Relaxed structures from a DFT study of F on O's site in amorphous Ga-Zn oxide (Ga:Zn = 2:1)

They can include metastable forms and reference structures, such as a clean host or a free molecule. Learned potentials proposed many of the starting structures, and made any amorphous part.

A periodic cell (FGa48O95Zn24, charge +1), relaxed in r2SCAN:
168
Lattice="12.7882 0 0 0 12.7882 0 0 0 12.7882" pbc="T T T"
O 12.455 1.625 0.066
O 8.527 10.252 0.14
Ga 10.445 10.396 0.105
Ga 5.713 3.468 0.166
O 8.887 6.506 0.172
Ga 2.26 7.707 0.226
O 5.972 5.323 0.357
O 7.106 2.299 0.512
O 0.845 6.517 0.572
Zn 7.074 6.931 0.75
O 11.207 12.012 0.667
O 3.615 0.72 0.812
Zn 4.947 9.088 0.811
Ga 0.111 0.069 0.943
Ga 11.892 3.226 1.043
Zn 1.942 4.763 1.153
O 3.972 7.415 1.162
O 10.936 9.039 1.215
O 1.555 9.086 1.316
O 7.978 12.771 1.284
Ga 4.311 11.881 1.394
Zn 9.918 0.39 1.553
O 5.773 10.727 1.558
Ga 7.563 10.982 1.587
Ga 9.605 5.885 1.721
Zn 12.588 8.12 1.652
O 10.456 2.169 1.82
O 0.766 3.457 1.842
O 5.033 3.266 1.911
O 10.87 4.611 1.852
Ga 7.008 1.362 2.137
Ga 3.97 1.818 2.272
O 8.25 4.758 2.388
O 7.458 7.841 2.414
Zn 9.326 8.75 2.485
O 5.398 0.572 2.644
Zn 6.359 4.581 2.561
O 0.454 12.697 2.734
Ga 9.475 3.388 2.775
O 2.561 5.655 2.764
Ga 3.969 6.802 2.945
Zn 2.47 9.554 2.933
O 3.255 11.469 2.851
O 10.025 7.057 3.067
O 8.434 10.352 3.054
O 7.944 2.299 3.407
O 10.209 12.495 3.381
O 5.499 5.989 3.476
O 0.158 7.408 3.47
O 2.765 2.016 3.615
O 3.912 8.538 3.625
Zn 0.926 3.039 3.693
Ga 1.84 12.079 3.858
Ga 11.85 0.124 3.997
Ga 6.878 7.164 3.987
Ga 1.362 6.114 4.07
O 1.243 10.35 4.167
Ga 11.32 7.384 4.324
Ga 8.928 11.557 4.339
Zn 5.549 12.405 4.337
O 12.294 1.862 4.365
O 7.481 12.724 4.514
O 9.842 3.631 4.642
O 0.443 4.682 4.742
O 10.909 9.141 4.733
Ga 8.228 1.516 5.099
O 7.758 6.051 5.18
Ga 12.556 9.975 5.158
O 2.666 6.616 5.29
Ga 4.573 9.002 5.269
O 5.195 10.77 5.26
Ga 3.158 1.681 5.417
Ga 9.334 5.235 5.424
O 6.077 7.984 5.449
O 1.983 0.194 5.48
Ga 11.076 2.494 5.532
O 12.154 11.806 5.454
O 4.883 1.041 5.618
O 10.978 6.12 5.611
O 9.879 1.114 5.872
O 9.294 11.158 6.047
Zn 3.202 5.019 6.246
O 2.717 3.158 6.35
Ga 12.439 5.105 6.418
O 0.236 8.651 6.365
Zn 9.94 9.376 6.499
O 7.438 2.353 6.601
Zn 6.39 6.42 6.654
O 11.777 3.415 6.912
Zn 1.972 7.563 6.892
O 3.616 8.965 6.864
Ga 10.587 12.317 6.935
Ga 5.48 11.221 6.983
Ga 5.944 1.349 7.102
Ga 0.927 12.705 7.067
O 9.075 4.879 7.238
O 4.94 5.247 7.196
O 1.307 5.52 7.327
O 12.08 0.753 7.363
O 9.327 7.853 7.577
O 11.206 10.597 7.585
O 6.646 12.468 7.568
O 1.151 11.024 7.805
O 3.902 11.622 7.821
Ga 8.414 3.321 7.948
F 6.131 9.752 7.904
Ga 12.703 9.474 8.017
Ga 2.762 10.125 8.128
O 2.022 0.98 8.206
Zn 2.114 2.92 8.188
O 11.727 5.846 8.183
Ga 9.977 6.219 8.229
O 4.864 1.683 8.544
Ga 11.786 2.252 8.492
O 6.664 7.277 8.537
Zn 4.867 8.237 8.539
O 1.507 8.65 8.639
O 9.851 2.448 8.741
Ga 3.61 0.346 8.847
O 3.416 6.96 8.795
Ga 8.08 8.453 8.823
O 9.899 12.401 8.813
Ga 4.329 5.376 8.925
Ga 0.512 5.285 8.98
O 8.515 10.226 8.989
O 7.154 3.711 9.177
O 0.358 3.435 9.266
O 11.453 8.919 9.307
Ga 10.334 10.535 9.321
Zn 7.356 11.779 9.291
O 3.129 4.064 9.399
Zn 7.146 5.583 9.722
O 3.757 9.577 9.707
Ga 9.36 1.045 9.835
O 9.107 5.896 9.854
Zn 6.105 2.288 9.955
Ga 2.306 7.794 10.103
O 7.463 0.82 10.171
O 11.995 1.339 10.165
O 1.023 6.239 10.423
O 5.355 5.582 10.47
O 3.751 12.477 10.556
O 8.517 8.33 10.707
O 6.344 10.762 10.811
Ga 4.481 10.798 10.9
Zn 12.234 8.743 10.979
Ga 3.291 3.507 11.135
O 10.986 10.744 11.14
Ga 0.191 2.541 11.167
O 2.01 2.234 11.31
Ga 9.562 6.907 11.326
Zn 11.403 12.765 11.438
O 4.967 2.757 11.455
O 1.271 8.812 11.491
O 9.674 0.846 11.621
O 3.392 7.421 11.572
Ga 7.38 9.454 11.637
O 11.348 7.101 11.654
Zn 2.626 0.527 11.929
Ga 12.703 5.878 11.886
O 12.315 4.092 12.061
Ga 4.581 6.117 12.119
Zn 7.866 0.955 12.159
O 6.222 8.272 12.412
O 3.267 4.747 12.5
O 1.158 12.113 12.45
Zn 1.783 10.364 12.551
O 3.805 10.598 12.678

A periodic cell (FGa48O95Zn24, charge +1), relaxed in HSE06:
168
Lattice="12.7882 0 0 0 12.7882 0 0 0 12.7882" pbc="T T T"
O 12.451 1.591 0.052
O 8.522 10.252 0.143
Ga 10.444 10.42 0.061
Ga 5.696 3.46 0.181
O 8.871 6.479 0.169
Ga 2.269 7.685 0.231
O 5.956 5.314 0.347
O 7.086 2.303 0.536
O 0.856 6.495 0.561
Zn 7.06 6.926 0.738
O 11.194 12.014 0.699
O 3.651 0.72 0.813
Zn 4.954 9.092 0.787
Ga 0.1 0.045 0.957
Ga 11.886 3.194 1.036
O 10.94 9.045 1.143
Zn 1.945 4.752 1.171
O 3.959 7.443 1.181
O 1.553 9.065 1.314
O 7.984 12.774 1.285
Ga 4.308 11.872 1.391
Zn 9.917 0.371 1.617
Zn 12.582 8.132 1.649
O 5.777 10.738 1.556
Ga 7.563 10.988 1.584
Ga 9.59 5.867 1.717
O 0.752 3.443 1.835
O 10.842 4.583 1.813
O 10.475 2.149 1.853
O 5.018 3.27 1.921
Ga 7.011 1.354 2.144
Ga 3.98 1.806 2.284
O 8.247 4.745 2.405
O 7.469 7.827 2.407
Zn 9.322 8.75 2.411
Zn 6.352 4.566 2.586
O 5.407 0.577 2.662
O 0.449 12.698 2.749
Ga 9.481 3.379 2.773
O 2.562 5.664 2.771
O 3.242 11.468 2.838
Ga 3.968 6.813 2.944
Zn 2.466 9.549 2.93
O 10.057 7.074 3.012
O 8.448 10.352 3.038
O 7.956 2.28 3.411
O 10.225 12.478 3.427
O 5.501 6.002 3.465
O 0.15 7.409 3.468
O 2.77 2.018 3.613
O 3.894 8.532 3.649
Zn 0.912 3.036 3.689
Ga 1.836 12.068 3.858
Ga 11.864 0.117 4.028
Ga 6.88 7.169 3.978
Ga 1.356 6.122 4.068
O 1.237 10.344 4.159
Ga 11.307 7.387 4.308
Ga 8.932 11.532 4.347
O 12.295 1.855 4.388
Zn 5.557 12.406 4.351
O 7.491 12.705 4.516
O 9.85 3.638 4.634
O 0.445 4.689 4.737
O 10.928 9.135 4.758
Ga 8.225 1.497 5.099
O 7.771 6.064 5.166
Ga 12.567 9.976 5.168
O 2.641 6.622 5.297
Ga 4.575 9.004 5.274
O 5.186 10.77 5.271
Ga 3.15 1.68 5.413
Ga 9.335 5.234 5.415
O 6.077 7.986 5.437
O 1.981 0.191 5.473
Ga 11.068 2.497 5.532
O 12.191 11.804 5.478
O 4.871 1.039 5.622
O 10.976 6.118 5.588
O 9.871 1.125 5.878
O 9.31 11.156 6.052
Zn 3.204 5.025 6.231
O 2.724 3.162 6.34
Ga 12.437 5.107 6.41
O 0.24 8.696 6.409
Zn 9.971 9.387 6.529
O 7.425 2.342 6.587
Zn 6.399 6.425 6.643
O 11.774 3.423 6.901
Zn 1.948 7.577 6.895
O 3.622 8.967 6.87
Ga 5.474 11.218 6.989
Ga 10.553 12.341 6.966
Ga 5.931 1.345 7.099
Ga 0.906 12.707 7.053
O 9.058 4.882 7.223
O 4.938 5.258 7.188
O 1.29 5.533 7.326
O 12.064 0.761 7.367
O 9.36 7.853 7.605
O 11.2 10.64 7.628
O 6.636 12.469 7.558
O 1.168 11.047 7.83
O 3.908 11.61 7.841
Ga 8.399 3.319 7.921
F 6.135 9.754 7.896
Ga 12.72 9.54 8.049
Ga 2.769 10.121 8.133
O 2.022 0.982 8.181
Zn 2.108 2.924 8.175
O 11.714 5.843 8.174
Ga 9.967 6.199 8.226
O 4.859 1.665 8.544
Ga 11.777 2.271 8.484
O 6.686 7.278 8.528
Zn 4.885 8.233 8.523
O 9.842 2.475 8.716
O 1.517 8.666 8.659
Ga 3.593 0.341 8.844
O 3.433 6.961 8.798
Ga 8.107 8.442 8.839
O 9.816 12.442 8.799
Ga 4.324 5.366 8.913
Ga 0.5 5.298 8.975
O 8.528 10.213 9
O 7.145 3.696 9.152
O 0.361 3.45 9.253
Zn 7.391 11.79 9.27
O 3.132 4.057 9.398
O 11.497 9.011 9.366
Ga 10.329 10.587 9.354
Zn 7.145 5.566 9.701
O 3.761 9.561 9.719
Ga 9.337 1.1 9.83
O 9.1 5.891 9.85
Zn 6.099 2.278 9.951
O 11.989 1.362 10.142
Ga 2.379 7.833 10.104
O 7.458 0.821 10.185
O 5.356 5.562 10.447
O 0.979 6.274 10.414
O 3.737 12.464 10.547
O 8.527 8.321 10.718
O 6.348 10.757 10.8
Zn 12.349 8.496 10.9
Ga 4.493 10.802 10.894
Ga 3.291 3.483 11.125
O 10.858 10.93 11.128
Ga 0.201 2.524 11.151
O 2.012 2.212 11.296
Ga 9.548 6.881 11.332
Zn 11.338 0.079 11.483
O 4.971 2.76 11.458
O 1.324 8.787 11.501
O 9.667 1.041 11.615
O 11.338 7.011 11.65
O 3.41 7.381 11.585
Ga 7.39 9.461 11.632
Zn 2.631 0.512 11.944
Ga 12.718 5.82 11.898
O 12.328 4.05 12.061
Ga 4.578 6.064 12.087
Zn 7.87 0.988 12.168
O 6.238 8.283 12.408
O 3.26 4.716 12.493
O 1.19 12.099 12.509
Zn 1.791 10.349 12.564
O 3.818 10.598 12.67

A periodic cell (FGa48O95Zn24, charge -1), relaxed in r2SCAN:
168
Lattice="12.7882 0 0 0 12.7882 0 0 0 12.7882" pbc="T T T"
O 12.423 1.57 0.047
Ga 2.274 7.659 0.186
O 8.565 10.247 0.189
Ga 5.525 3.531 0.324
O 5.949 5.327 0.272
O 8.862 6.298 0.291
O 11.594 9.207 0.282
O 0.799 6.575 0.545
O 6.885 2.369 0.738
O 3.538 0.525 0.77
Zn 4.981 9.037 0.785
O 11.096 12.118 0.759
Ga 0.084 12.773 0.915
Ga 12.038 3.239 1.027
Zn 7.023 6.809 0.973
O 4.001 7.348 1.093
O 7.998 0.104 1.343
Zn 2.425 4.347 1.301
O 1.647 9.045 1.323
Ga 4.289 11.745 1.358
O 5.833 10.725 1.502
O 4.235 3.324 1.633
Zn 12.586 8.085 1.562
Ga 7.618 11.058 1.584
Zn 9.911 0.557 1.689
Ga 9.872 6.078 1.787
O 10.482 2.355 1.854
O 0.902 3.309 1.854
O 11.153 4.756 1.929
Ga 3.811 1.67 2.197
Ga 6.975 1.385 2.345
O 10.558 7.61 2.517
O 7.358 7.793 2.574
O 5.321 0.6 2.662
O 0.497 12.604 2.707
O 2.616 5.608 2.761
Ga 4.058 6.72 2.852
O 3.324 11.369 2.886
Ga 9.995 3.666 3.035
Zn 2.458 9.424 3.008
O 8.414 10.499 3.119
O 8.898 5.219 3.217
Zn 8.988 8.671 3.162
O 5.605 5.945 3.342
O 10.275 12.57 3.445
O 7.454 2.747 3.509
O 0.317 7.48 3.472
O 2.689 1.798 3.633
Zn 6.831 4.536 3.585
O 3.946 8.433 3.608
Zn 0.951 2.966 3.743
Ga 1.916 12.03 3.854
Ga 11.958 0.045 4.011
Ga 1.402 6.093 4.027
Ga 11.431 7.506 4.206
O 1.288 10.318 4.221
O 7.568 0.277 4.256
Ga 6.702 7.348 4.287
Zn 5.584 12.411 4.327
O 12.337 1.785 4.432
Ga 8.913 11.748 4.382
O 0.446 4.657 4.673
O 11.001 9.233 4.675
O 9.776 3.153 4.783
Ga 8.316 1.87 5.034
O 8.68 7.744 4.962
Ga 4.874 8.837 5.192
Ga 12.607 9.996 5.244
O 5.429 10.71 5.204
O 7.214 5.621 5.252
Ga 9.076 5.88 5.257
O 10.964 6.092 5.308
O 2.624 6.591 5.327
Ga 3.149 1.585 5.434
O 2.004 0.096 5.514
O 12.253 11.817 5.526
O 4.896 1.002 5.625
Ga 11.141 2.167 5.747
O 9.752 0.931 5.967
O 9.18 11.046 6.023
Zn 9.596 9.138 6.173
O 2.627 3.081 6.303
Zn 3.055 4.961 6.25
Ga 12.339 5.088 6.302
O 0.147 8.68 6.478
O 7.401 2.431 6.584
O 3.766 8.957 6.773
O 11.727 3.436 6.901
Zn 6.401 6.021 6.916
Zn 1.914 7.572 6.866
Ga 5.532 11.174 6.953
Ga 0.801 12.672 7.013
Ga 5.974 1.335 7.095
O 8.979 5.091 7.095
Ga 10.307 12.28 7.061
O 4.791 5.09 7.221
O 11.985 0.864 7.318
O 1.217 5.482 7.259
O 6.669 12.456 7.558
O 9.42 7.902 7.746
O 11.18 10.779 7.747
O 3.927 11.605 7.723
Ga 8.385 3.483 7.823
F 6.232 9.701 7.831
O 1.168 11.029 7.8
Ga 2.799 10.098 8.028
O 11.663 5.862 8.085
Ga 12.677 9.573 8.133
O 1.964 0.931 8.182
Zn 2.049 2.865 8.163
Ga 9.921 6.202 8.286
Zn 4.854 8.203 8.441
O 4.839 1.65 8.508
Ga 11.718 2.337 8.516
O 6.67 7.239 8.488
O 1.54 8.665 8.584
O 9.78 2.603 8.69
O 3.374 6.942 8.737
Ga 3.579 0.3 8.781
O 9.54 12.551 8.808
Ga 0.439 5.314 8.916
Ga 4.211 5.336 8.939
Ga 8.085 8.445 8.891
O 7.082 3.749 9.059
O 8.495 10.207 9.11
O 0.329 3.468 9.263
Zn 7.424 11.836 9.319
O 3.075 3.978 9.383
Ga 10.298 10.623 9.402
O 11.574 9.179 9.582
O 3.817 9.564 9.609
Ga 9.174 1.26 9.83
Zn 7.099 5.551 9.803
Zn 6.021 2.356 9.933
O 9.038 5.786 9.889
O 11.924 1.407 10.141
Ga 2.299 7.806 10.075
O 7.337 0.889 10.267
O 5.303 5.586 10.41
O 1.03 6.217 10.36
O 3.728 12.405 10.487
O 8.512 8.227 10.774
O 6.362 10.704 10.841
Ga 4.5 10.741 10.867
Ga 0.215 2.526 11.125
Ga 3.273 3.473 11.131
O 10.563 11.297 11.097
O 2.011 2.168 11.31
Zn 12.165 8.63 11.278
Ga 9.492 6.751 11.412
O 4.963 2.805 11.485
O 11.296 6.817 11.506
O 3.448 7.471 11.515
O 1.316 8.754 11.452
Zn 11.127 0.334 11.574
O 9.534 1.433 11.621
Ga 7.409 9.415 11.701
Zn 2.592 0.417 11.866
Ga 0.004 5.815 11.879
O 12.391 4.035 12.08
Ga 4.583 6.142 12.08
Zn 7.76 1.224 12.26
O 3.159 4.843 12.347
O 1.129 12.032 12.437
O 6.318 8.194 12.501
Zn 1.743 10.285 12.566
O 3.82 10.507 12.639
Ga 10.44 10.544 12.765

A periodic cell (FGa48O95Zn24, charge -1), relaxed in HSE06:
168
Lattice="12.7882 0 0 0 12.7882 0 0 0 12.7882" pbc="T T T"
O 12.429 1.565 0.047
Ga 2.274 7.652 0.191
O 8.573 10.274 0.187
Ga 5.513 3.532 0.316
O 5.926 5.327 0.265
O 8.861 6.279 0.285
O 11.582 9.207 0.281
O 0.794 6.579 0.53
O 6.877 2.38 0.733
O 3.561 0.527 0.771
Zn 4.985 9.045 0.763
O 11.105 12.12 0.766
Zn 7.022 6.813 0.936
Ga 0.089 12.773 0.922
Ga 12.033 3.234 1.023
O 4.003 7.359 1.094
Zn 2.428 4.341 1.315
O 1.656 9.042 1.316
O 8.002 0.12 1.356
Ga 4.291 11.745 1.357
O 5.841 10.742 1.492
O 4.23 3.312 1.623
Zn 12.593 8.09 1.552
Ga 7.621 11.076 1.582
Zn 9.921 0.548 1.713
Ga 9.852 6.062 1.792
O 10.488 2.351 1.858
O 0.888 3.314 1.854
O 11.133 4.747 1.92
Ga 3.818 1.664 2.203
Ga 6.966 1.4 2.332
O 10.524 7.598 2.514
O 7.338 7.753 2.574
O 5.329 0.608 2.672
O 0.499 12.601 2.713
O 2.607 5.629 2.753
Ga 4.059 6.725 2.847
O 3.314 11.373 2.873
Ga 10.002 3.656 3.039
Zn 2.469 9.427 3
O 8.415 10.499 3.11
O 8.897 5.198 3.227
Zn 8.95 8.657 3.151
O 5.575 5.921 3.373
O 7.445 2.728 3.518
O 0.292 7.468 3.458
O 10.289 12.547 3.458
O 2.7 1.817 3.632
Zn 6.83 4.525 3.61
O 3.944 8.426 3.619
Zn 0.941 2.962 3.74
Ga 1.91 12.013 3.858
Ga 11.968 0.034 4.022
Ga 1.391 6.098 4.02
Ga 11.41 7.496 4.185
O 1.287 10.305 4.211
O 7.584 0.258 4.277
Ga 6.682 7.325 4.282
Zn 5.608 12.42 4.342
O 12.337 1.773 4.437
Ga 8.922 11.732 4.388
O 0.445 4.661 4.67
O 11.017 9.216 4.687
O 9.782 3.115 4.771
Ga 8.323 1.851 5.035
O 8.678 7.74 4.955
Ga 4.867 8.84 5.2
Ga 12.615 9.987 5.244
O 5.427 10.707 5.21
O 7.214 5.628 5.259
Ga 9.072 5.886 5.258
O 10.959 6.089 5.298
O 2.594 6.597 5.327
Ga 3.151 1.586 5.427
O 2.009 0.097 5.503
O 12.284 11.808 5.526
O 4.894 1.003 5.629
Ga 11.148 2.149 5.755
O 9.76 0.917 5.975
O 9.199 11.031 6.026
Zn 3.046 4.967 6.241
Zn 9.594 9.117 6.161
O 2.636 3.081 6.294
Ga 12.333 5.082 6.294
O 0.162 8.709 6.504
O 7.41 2.416 6.583
O 3.774 8.961 6.786
O 11.721 3.434 6.893
Zn 6.367 6.06 6.901
Zn 1.904 7.584 6.87
Ga 5.531 11.165 6.957
Ga 0.806 12.671 7.01
Ga 5.977 1.327 7.09
O 8.984 5.085 7.085
Ga 10.284 12.279 7.082
O 4.774 5.113 7.222
O 11.997 0.875 7.313
O 1.201 5.482 7.257
O 6.663 12.45 7.553
O 9.415 7.894 7.748
O 3.934 11.604 7.727
Ga 8.384 3.483 7.811
F 6.248 9.701 7.823
O 11.204 10.827 7.785
O 1.188 11.043 7.819
Ga 2.811 10.1 8.045
O 11.65 5.851 8.079
Ga 12.696 9.604 8.149
O 1.976 0.932 8.169
Zn 2.051 2.865 8.151
Ga 9.914 6.194 8.28
O 4.848 1.639 8.502
Ga 11.716 2.341 8.511
O 6.672 7.248 8.495
Zn 4.851 8.212 8.469
O 1.553 8.682 8.601
O 9.777 2.609 8.684
Ga 3.583 0.299 8.775
O 3.367 6.946 8.751
O 9.511 12.565 8.817
Ga 0.423 5.308 8.906
Ga 4.196 5.339 8.937
Ga 8.097 8.441 8.902
O 7.085 3.753 9.044
O 8.514 10.199 9.131
O 0.324 3.468 9.256
Zn 7.449 11.849 9.306
O 3.076 3.974 9.38
Ga 10.312 10.622 9.417
O 11.587 9.191 9.583
O 3.843 9.583 9.614
Ga 9.171 1.282 9.833
Zn 7.091 5.551 9.785
Zn 6.019 2.362 9.924
O 9.035 5.796 9.885
O 11.918 1.419 10.138
Ga 2.279 7.786 10.082
O 7.343 0.912 10.274
O 5.293 5.586 10.401
O 1.009 6.21 10.351
O 3.732 12.413 10.482
O 8.514 8.225 10.782
O 6.377 10.722 10.843
Ga 4.52 10.761 10.864
Ga 0.212 2.527 11.121
Ga 3.265 3.466 11.124
O 10.579 11.305 11.102
O 2.003 2.167 11.306
Zn 12.164 8.622 11.28
Ga 9.491 6.745 11.411
O 4.958 2.816 11.476
O 11.291 6.811 11.507
O 3.435 7.457 11.518
O 1.316 8.746 11.455
Zn 11.129 0.347 11.577
O 9.539 1.446 11.617
Ga 7.428 9.438 11.696
Zn 2.597 0.419 11.87
Ga 12.784 5.811 11.876
O 12.389 4.031 12.079
Ga 4.561 6.118 12.065
Zn 7.769 1.238 12.259
O 3.147 4.829 12.342
O 6.34 8.224 12.5
O 1.144 12.031 12.46
Zn 1.758 10.281 12.557
O 3.833 10.517 12.631
Ga 10.449 10.556 12.768

A periodic cell (Ga48O96Zn24), relaxed in r2SCAN:
168
Lattice="12.7882 0 0 0 12.7882 0 0 0 12.7882" pbc="T T T"
O 12.479 1.545 0.018
O 5.969 5.328 0.173
O 8.907 6.23 0.174
Ga 2.303 7.647 0.156
O 11.607 9.203 0.225
O 8.574 10.215 0.16
Ga 5.538 3.536 0.259
O 0.848 6.542 0.525
O 6.897 2.36 0.654
Zn 5.02 9.053 0.683
O 11.11 12.103 0.662
O 3.513 0.53 0.76
Zn 7.086 6.791 0.822
Ga 0.101 12.733 0.884
Ga 12.106 3.201 0.992
O 4.038 7.382 1.05
O 8.006 0.075 1.279
Zn 2.475 4.389 1.293
O 1.653 9.028 1.279
Ga 4.301 11.763 1.353
Zn 12.592 8.053 1.512
O 5.839 10.715 1.463
Ga 7.625 11.029 1.544
Zn 9.92 0.517 1.623
O 4.283 3.341 1.604
Ga 9.917 5.997 1.668
O 10.53 2.298 1.802
O 0.975 3.306 1.815
O 11.219 4.701 1.881
Ga 6.98 1.36 2.235
Ga 3.812 1.693 2.159
O 10.656 7.527 2.377
O 7.505 7.819 2.383
O 5.326 0.588 2.583
O 0.506 12.525 2.681
O 2.736 5.621 2.798
Ga 4.186 6.722 2.779
O 3.303 11.337 2.841
Zn 2.478 9.414 2.941
Ga 10.025 3.607 2.957
O 8.906 5.132 3.044
Zn 9.159 8.683 2.984
O 8.44 10.45 3.062
O 5.761 5.939 3.17
O 10.297 12.516 3.366
O 7.467 2.654 3.457
Zn 6.848 4.425 3.516
O 0.347 7.47 3.455
O 2.717 1.8 3.61
O 3.993 8.415 3.582
Zn 0.992 2.964 3.706
Ga 1.92 11.988 3.858
Ga 11.962 0.028 3.969
Ga 1.491 6.151 4.022
Ga 7.07 7.128 4.038
Ga 11.421 7.41 4.125
O 7.59 0.21 4.225
O 1.405 10.247 4.303
Ga 8.943 11.7 4.318
Zn 5.647 12.456 4.264
O 12.329 1.787 4.353
O 11.039 9.17 4.554
O 9.762 3.191 4.748
O 0.608 4.658 4.662
O 8.899 7.548 4.749
Ga 8.315 1.814 4.99
Ga 4.727 8.981 5.145
O 5.335 10.766 5.073
O 7.316 5.463 5.161
Ga 9.174 5.637 5.202
O 11.046 5.959 5.213
Ga 12.617 9.944 5.178
Ga 3.162 1.585 5.408
O 2.619 6.718 5.401
O 6.133 7.888 5.443
O 1.986 0.112 5.494
O 12.267 11.768 5.462
O 4.89 0.943 5.605
Ga 11.146 2.163 5.687
O 9.78 0.899 5.857
O 9.227 10.976 5.941
Zn 9.598 9.049 6.036
Zn 3.084 4.995 6.196
Ga 12.405 5.028 6.241
O 2.686 3.104 6.261
O 0.073 8.668 6.489
O 7.421 2.275 6.59
Zn 6.229 6.325 6.627
O 11.8 3.389 6.849
Ga 5.154 11.131 6.848
Zn 1.67 7.47 6.924
O 9.087 4.973 7.033
O 4.224 9.354 6.971
Ga 10.309 12.252 6.984
Ga 0.802 12.678 7.005
Ga 5.972 1.195 7.084
O 4.824 5.16 7.133
O 11.957 0.822 7.262
O 1.247 5.442 7.265
O 6.471 12.209 7.523
O 9.429 7.847 7.62
O 11.16 10.781 7.723
O 3.692 11.753 7.715
Ga 8.376 3.432 7.769
O 1.103 11.048 7.849
O 11.701 5.868 8.009
Zn 2.03 2.93 8.091
Ga 12.625 9.6 8.116
O 1.888 1.007 8.186
Ga 9.951 6.162 8.177
Ga 2.743 10.174 8.169
O 4.856 1.652 8.469
Ga 11.722 2.285 8.476
O 6.642 7.419 8.461
O 9.797 2.563 8.629
Zn 4.888 8.243 8.632
O 1.556 8.686 8.557
O 3.381 6.994 8.684
O 9.464 12.523 8.706
Ga 3.508 0.421 8.821
Ga 4.218 5.365 8.839
Ga 0.405 5.27 8.903
Ga 8.186 8.381 8.867
O 8.421 10.173 8.938
O 7.117 3.745 9.028
O 0.303 3.446 9.238
Zn 7.381 11.815 9.25
O 3.083 4.016 9.32
Ga 10.224 10.612 9.331
O 11.522 9.157 9.543
O 3.878 9.663 9.624
Zn 7.094 5.569 9.669
Ga 9.167 1.225 9.759
O 9.022 5.87 9.774
Zn 6.031 2.378 9.883
O 11.945 1.356 10.101
Ga 2.251 7.728 10.051
O 7.324 0.877 10.179
O 5.314 5.635 10.302
O 1.046 6.179 10.323
O 3.74 12.476 10.494
O 8.638 8.294 10.739
O 6.399 10.729 10.805
Ga 4.543 10.841 10.886
O 10.466 11.286 11.023
Ga 0.226 2.492 11.08
Ga 3.273 3.498 11.071
O 2.032 2.172 11.229
Zn 12.158 8.619 11.227
Ga 9.544 6.75 11.327
O 4.963 2.829 11.421
O 1.312 8.727 11.406
Zn 11.125 0.305 11.525
O 9.533 1.406 11.546
O 11.344 6.78 11.45
O 3.458 7.474 11.464
Ga 7.448 9.419 11.64
Zn 2.566 0.441 11.872
Ga 0.038 5.782 11.867
O 12.425 4.005 12.042
Ga 4.61 6.141 11.987
Zn 7.761 1.207 12.174
O 3.183 4.856 12.307
O 6.332 8.181 12.378
O 1.133 12.004 12.387
Zn 1.762 10.265 12.511
O 3.835 10.532 12.616
Ga 10.438 10.522 12.69
